Relaxed structures: I4/mmm MoSi2(101) on P3121 BaZnO2(10-10)

6 cells of MoSi2(101) on 2 of BaZnO2(10-10), with [1-5-1] along [1-21-3]; the film is strained by −1.1% and −2.0% in the plane and +0.8% along its normal. The learned potential PET-MAD placed the film on the substrate, for up to three pairs of terminations. DFT then relaxed up to 6 Å on each side of the interface, with the rest of the substrate held and the rest of the film rigid, and the same atoms of each slab alone.

The interface (24 Ba, 24 Mo, 48 O, 48 Si and 24 Zn atoms), relaxed in r2SCAN+rVV10:
168
Lattice="5.8628 6.7012 0 -5.8628 6.7012 0 0 0 46.08" pbc="T T F"
Ba -4.889 6.277 7.13
Ba 0.974 6.277 7.13
O -1.333 6.71 7.614
O 4.53 6.71 7.614
O 2.1 4.282 8.114
O 2.1 10.984 8.114
Zn -2.381 5.579 8.715
Zn 3.482 5.579 8.715
Ba -2.122 8.92 8.757
Ba 3.741 8.92 8.757
O -3.83 7.025 9.333
O 2.033 7.025 9.333
O -1.623 4.763 10.296
O -1.623 11.465 10.296
Ba 1.034 4.463 10.514
Ba 1.034 11.164 10.514
O -0.518 1.979 10.878
Zn -4.679 7.816 10.854
Zn 1.183 7.816 10.854
O -0.518 8.681 10.878
Zn -1.711 3.363 11.713
O -3.425 9.187 11.651
O 2.438 9.187 11.651
Zn -1.711 10.064 11.713
Ba -1.921 6.713 12.073
Ba 3.942 6.713 12.073
O -4.55 6.441 12.323
O 1.313 6.441 12.323
O -0.819 4.189 13.196
O -0.819 10.89 13.196
Ba 0.904 2.234 13.828
Zn 0.501 5.584 13.828
Ba 0.904 8.935 13.828
Zn 0.501 12.286 13.828
O -0.819 6.979 14.46
O 5.044 6.979 14.46
O 1.328 4.746 15.341
O 1.328 11.447 15.341
Ba -1.918 4.467 15.584
Ba -1.918 11.169 15.584
Zn -1.716 7.818 15.933
Zn 4.147 7.818 15.933
O -3.44 8.656 15.974
O 2.423 8.656 15.974
O -0.509 2.512 16.76
Zn 1.215 3.351 16.801
O -0.509 9.213 16.76
Zn 1.215 10.052 16.801
Ba -4.849 6.701 17.15
Ba 1.014 6.701 17.15
O -1.604 6.423 17.392
O 4.259 6.423 17.392
O 2.112 4.189 18.273
O 2.112 10.89 18.273
Zn -2.43 5.584 18.905
Zn 3.432 5.584 18.905
Ba -2.027 8.935 18.905
Ba 3.836 8.935 18.905
O -3.75 6.979 19.538
O 2.112 6.979 19.538
O -1.604 4.746 20.419
O -1.604 11.447 20.419
Ba 1.014 4.467 20.661
Ba 1.014 11.169 20.661
Zn -4.647 7.818 21.01
Zn 1.215 7.818 21.01
O -0.509 1.955 21.051
O -0.509 8.656 21.051
Zn -1.724 3.349 21.868
O -3.475 9.243 21.913
O 2.438 9.182 21.884
Zn -1.728 10.03 21.852
Ba 4.101 6.714 22.271
Ba -1.991 6.767 22.3
O -4.581 6.465 22.493
O 1.415 6.483 22.464
O -0.648 10.827 23.199
O -0.699 4.208 23.256
Zn 0.798 5.303 23.693
Zn 0.695 12.089 24.007
Ba 0.887 8.75 24.09
Ba 1.033 1.986 24.327
O 5.227 6.594 24.843
O -2.079 7.878 24.763
O 1.802 10.923 25.041
Ba -2.066 10.957 25.309
O 1.273 4.844 25.386
Ba -1.592 4.67 25.662
O 1.87 7.925 26.428
O -0.702 2.392 26.455
Zn -2.275 7.769 26.595
Zn 5.237 7.059 26.69
Zn 1.535 10.616 26.916
Zn 1.353 5.991 26.963
O -3.412 9.368 27.157
O -0.433 10.452 27.239
Si -0.838 2.638 28.11
Si 2.092 8.232 28.063
Si 2.033 3.803 28.274
Si -3.856 5.976 28.286
Si -0.704 7.066 28.292
Si -0.875 11.611 28.365
Mo -2.929 8.144 29.148
Mo -0.006 0.335 29.226
Mo -2.939 3.712 29.17
Mo 0.015 4.838 29.214
Mo 2.923 5.902 29.193
Mo -0.002 9.281 29.223
Si 0.834 2.547 30.122
Si -2.084 5.913 30.114
Si 3.769 8.15 30.066
Si -2.087 10.361 30.148
Si 0.888 7.065 30.161
Si 0.845 11.487 30.169
Si -1.248 3.663 31.112
Si 1.692 4.794 31.13
Si 4.614 5.92 31.143
Si -4.164 7.035 31.124
Si -1.244 8.137 31.113
Si 1.701 9.265 31.106
Mo -0.403 1.44 32.133
Mo -3.33 4.785 32.129
Mo -0.401 5.898 32.124
Mo 2.534 7.023 32.136
Mo -3.33 9.251 32.129
Mo -0.401 10.363 32.14
Si 0.435 3.664 33.128
Si 3.37 4.782 33.129
Si -2.49 7.015 33.127
Si 0.439 8.132 33.126
Si 3.37 9.25 33.12
Si 0.438 12.6 33.126
Si -1.66 4.79 34.119
Si 1.272 5.907 34.119
Si 4.203 7.024 34.119
Si -4.591 8.141 34.119
Si -1.659 9.258 34.119
Si 1.272 10.374 34.119
Mo -0.821 2.556 35.095
Mo 2.111 3.673 35.095
Mo -3.752 5.906 35.095
Mo -0.821 7.023 35.095
Mo 2.111 8.14 35.095
Mo -0.821 11.491 35.095
Si 0.02 0.31 36.12
Si -2.911 3.661 36.12
Si 0.02 4.778 36.12
Si 2.952 5.894 36.12
Si -2.911 8.128 36.12
Si 0.02 9.245 36.12
Si 0.86 2.537 37.11
Si -2.071 5.888 37.11
Si 0.86 7.004 37.11
Si 3.791 8.121 37.11
Si -2.071 10.355 37.11
Si 0.86 11.472 37.11
Mo -1.224 3.626 38.016
Mo 1.707 4.743 38.016
Mo 4.639 5.859 38.016
Mo -4.155 6.976 38.016
Mo -1.224 8.093 38.016
Mo 1.707 9.21 38.016
Si -0.387 1.38 38.961
Si -3.318 4.73 38.961
Si -0.387 5.847 38.961
Si 2.545 6.964 38.961
Si -3.318 9.198 38.961
Si -0.387 10.315 38.961

The strained slab of I4/mmm MoSi2(101) alone (24 Mo and 48 Si atoms), relaxed in r2SCAN+rVV10:
72
Lattice="5.8628 6.7012 0 -5.8628 6.7012 0 0 0 24" pbc="T T F"
Si -0.865 2.634 6.643
Si 2.067 3.751 6.643
Si -3.796 5.985 6.643
Si -0.865 7.102 6.643
Si 2.067 8.219 6.643
Si -0.865 11.569 6.643
Mo -0.003 0.384 7.582
Mo -2.934 3.734 7.582
Mo -0.003 4.851 7.582
Mo 2.928 5.968 7.582
Mo -2.934 8.201 7.582
Mo -0.003 9.318 7.582
Si 0.84 2.582 8.488
Si -2.091 5.933 8.488
Si 0.84 7.049 8.488
Si 3.771 8.166 8.488
Si -2.091 10.4 8.488
Si 0.84 11.517 8.488
Si -1.258 3.705 9.488
Si 1.674 4.822 9.488
Si 4.605 5.939 9.488
Si -4.189 7.056 9.488
Si -1.258 8.173 9.488
Si 1.674 9.29 9.488
Mo -0.418 1.471 10.516
Mo -3.349 4.821 10.516
Mo -0.418 5.938 10.516
Mo 2.513 7.055 10.516
Mo -3.35 9.289 10.516
Mo -0.418 10.405 10.516
Si 0.421 3.705 11.498
Si 3.352 4.822 11.498
Si -2.511 7.055 11.498
Si 0.421 8.172 11.498
Si 3.352 9.289 11.498
Si 0.421 12.64 11.498
Si 1.254 1.475 12.495
Si -1.677 4.826 12.495
Si 1.254 5.943 12.495
Si 4.186 7.06 12.495
Si -1.677 9.293 12.495
Si 1.254 10.41 12.495
Mo -0.838 2.592 13.471
Mo 2.093 3.708 13.471
Mo -3.77 5.942 13.471
Mo -0.838 7.059 13.471
Mo 2.093 8.176 13.471
Mo -0.838 11.526 13.471
Si 0.003 0.346 14.496
Si -2.929 3.697 14.496
Si 0.003 4.813 14.496
Si 2.934 5.93 14.496
Si -2.929 8.164 14.496
Si 0.003 9.281 14.496
Si 0.843 2.573 15.486
Si -2.089 5.923 15.486
Si 0.842 7.04 15.486
Si 3.774 8.157 15.486
Si -2.089 10.391 15.486
Si 0.843 11.508 15.486
Mo -1.242 3.662 16.392
Mo 1.69 4.778 16.392
Mo 4.621 5.895 16.392
Mo -4.173 7.012 16.392
Mo -1.242 8.129 16.392
Mo 1.69 9.246 16.392
Si -0.404 1.415 17.337
Si -3.336 4.766 17.337
Si -0.404 5.883 17.337
Si 2.527 7 17.337
Si -3.336 9.233 17.337
Si -0.404 10.35 17.337

The interface (24 Ba, 24 Mo, 48 O, 48 Si and 24 Zn atoms), relaxed in r2SCAN+rVV10:
168
Lattice="5.8628 6.7012 0 -5.8628 6.7012 0 0 0 44.8" pbc="T T F"
Ba 0.861 4.152 6.656
O -1.633 4.737 6.695
Ba 0.861 10.853 6.656
O -1.633 11.438 6.695
O -0.451 1.936 7.355
O -0.451 8.637 7.355
Zn -4.771 7.705 7.625
Zn 1.092 7.705 7.625
Zn -1.804 3.288 7.928
Zn -1.804 9.989 7.928
O -3.445 8.991 8.113
O 2.418 8.991 8.113
Ba -1.903 6.571 8.323
Ba 3.96 6.571 8.323
O -4.562 6.035 8.434
O 1.3 6.035 8.434
O -0.915 4.135 9.57
O -0.915 10.836 9.57
Zn 0.445 5.524 10.124
Zn 0.445 12.225 10.124
Ba 0.842 2.341 10.262
Ba 0.842 9.042 10.262
O -0.734 6.978 10.816
O 5.129 6.978 10.816
O 1.328 4.746 11.669
O 1.328 11.447 11.669
Ba -1.918 4.467 11.911
Ba -1.918 11.169 11.911
Zn -1.716 7.818 12.261
Zn 4.147 7.818 12.261
O -3.44 8.656 12.301
O 2.423 8.656 12.301
O -0.509 2.512 13.088
Zn 1.215 3.351 13.128
O -0.509 9.213 13.088
Zn 1.215 10.052 13.128
Ba -4.849 6.701 13.477
Ba 1.014 6.701 13.477
O -1.604 6.423 13.72
O 4.259 6.423 13.72
O 2.112 4.189 14.601
O 2.112 10.89 14.601
Zn -2.43 5.584 15.233
Zn 3.432 5.584 15.233
Ba -2.027 8.935 15.233
Ba 3.836 8.935 15.233
O -3.75 6.979 15.865
O 2.112 6.979 15.865
O -1.604 4.746 16.746
O -1.604 11.447 16.746
Ba 1.014 4.467 16.989
Ba 1.014 11.169 16.989
Zn -4.647 7.818 17.338
Zn 1.215 7.818 17.338
O -0.509 1.955 17.379
O -0.509 8.656 17.379
Zn -1.716 3.351 18.206
O -3.44 9.213 18.165
O 2.423 9.213 18.165
Zn -1.716 10.052 18.206
Ba -1.918 6.701 18.555
Ba 3.945 6.701 18.555
O -4.535 6.423 18.797
O 1.328 6.423 18.797
O -0.819 4.189 19.678
O -0.819 10.89 19.678
Ba 0.904 2.234 20.31
Zn 0.501 5.584 20.31
Ba 0.904 8.935 20.31
Zn 0.501 12.286 20.31
O 5.039 6.931 20.937
O -0.89 7.015 20.874
O 1.307 11.385 21.755
Ba 3.899 4.519 22.043
Ba -1.933 4.601 22.029
O 1.248 4.915 21.984
Zn 4.055 7.771 22.293
Zn -1.661 7.896 22.369
O 2.334 8.485 22.536
O -3.417 8.84 22.555
O -0.474 2.481 22.916
O -0.552 9.311 23.234
Zn 1.112 3.477 23.31
Zn 1.201 10.01 23.278
Ba -4.846 6.601 23.527
O -1.725 6.569 23.847
O 4.213 6.391 23.962
Ba 0.927 6.738 24.14
O -3.372 4.234 24.305
Ba -1.965 2.314 24.962
Ba -2.415 8.853 25.13
O 1.718 4.321 25.198
Zn -2.35 5.448 25.415
Zn 4.158 5.838 25.783
O -3.965 6.525 25.925
O 1.69 8.089 26.33
Si 1.819 4.601 26.945
Si -0.927 5.823 27.348
Si -3.815 7.032 27.479
Si 2 9.193 27.504
Si -0.815 10.22 27.481
Si -0.778 1.262 27.56
Mo 4.136 5.738 28.303
Mo 1.196 6.854 28.253
Mo 1.167 2.438 28.366
Mo -1.749 3.51 28.357
Mo -1.701 8.006 28.411
Mo 1.188 11.334 28.399
Si 0.355 4.633 29.227
Si -2.61 10.223 29.244
Si -2.569 5.737 29.257
Si -5.503 6.814 29.325
Si 3.261 7.937 29.278
Si 0.36 9.058 29.329
Si 2.429 5.72 30.222
Si -0.493 2.375 30.278
Si -0.484 6.835 30.265
Si -3.423 7.976 30.279
Si 2.444 10.196 30.285
Si -0.503 11.305 30.279
Mo 1.597 3.493 31.291
Mo -1.326 4.601 31.269
Mo -4.263 5.716 31.292
Mo 4.523 6.836 31.287
Mo 1.6 7.95 31.281
Mo -1.338 9.077 31.293
Si 0.76 1.253 32.276
Si 3.681 4.605 32.27
Si 0.764 5.714 32.267
Si -2.171 6.831 32.273
Si 3.693 9.066 32.283
Si 0.758 10.187 32.285
Si -0.075 3.491 33.27
Si -3.006 4.608 33.27
Si 2.856 6.841 33.27
Si -0.075 7.958 33.27
Si -3.006 9.075 33.27
Si -0.075 12.426 33.27
Mo -0.914 1.256 34.246
Mo 2.018 4.607 34.246
Mo -0.914 5.724 34.246
Mo -3.845 6.841 34.246
Mo 2.018 9.075 34.246
Mo -0.914 10.191 34.246
Si 1.177 2.361 35.27
Si -1.755 3.478 35.27
Si 4.108 5.712 35.27
Si 1.177 6.829 35.27
Si -1.755 7.946 35.27
Si 1.177 11.296 35.27
Si 0.337 4.588 36.26
Si -2.595 5.705 36.26
Si -5.526 6.822 36.26
Si 3.268 7.939 36.26
Si 0.337 9.056 36.26
Si -2.595 10.172 36.26
Mo -0.51 2.326 37.167
Mo 2.421 5.677 37.167
Mo -0.51 6.794 37.167
Mo -3.442 7.911 37.167
Mo 2.421 10.144 37.167
Mo -0.51 11.261 37.167
Si 1.584 3.431 38.112
Si -1.348 4.548 38.112
Si -4.279 5.665 38.112
Si 4.515 6.782 38.112
Si 1.584 7.898 38.112
Si -1.348 9.015 38.112
